Relaxed surfaces of Hf3Se2 (I4/mmm)

Miller indices refer to the conventional cell with roughly a = 3.6 Å, c = 16.2 Å. A slab's termination, or an adsorbate's site, needn't be the most stable one. Unless it was free, the lattice is the bulk crystal's, which may come from another functional.

A (001) slab (Hf3Se2), relaxed in RPBE:
5
Lattice="3.5363 0 0 0 3.5363 0 0 0 20.7295" pbc="T T F"
Se 0 0 7.415
Hf 1.768 1.768 8.535
Hf 0 0 10.365
Hf 1.768 1.768 12.194
Se 0 0 13.315

A (001) slab with H added as an adsorbate (HHf12Se8), relaxed in RPBE with the first 12 atoms held:
21
Lattice="7.0727 0 0 0 7.0727 0 0 0 20.7295" pbc="T T F"
Se 0 0 6.165
Se 3.536 0 6.165
Se 0 3.536 6.165
Se 3.536 3.536 6.165
Hf 1.768 1.768 7.285
Hf 5.305 1.768 7.285
Hf 1.768 5.305 7.285
Hf 5.305 5.305 7.285
Hf 0 0 9.115
Hf 3.536 0 9.115
Hf 0 3.536 9.115
Hf 3.536 3.536 9.115
Hf 5.305 5.305 10.896
Hf 5.305 1.768 10.978
Hf 1.768 5.305 10.978
Hf 1.768 1.768 11.138
Se 3.573 3.573 12.047
Se 7.036 3.573 12.048
Se 3.573 7.036 12.048
Se 7.036 7.036 12.048
H 1.769 1.769 13.01
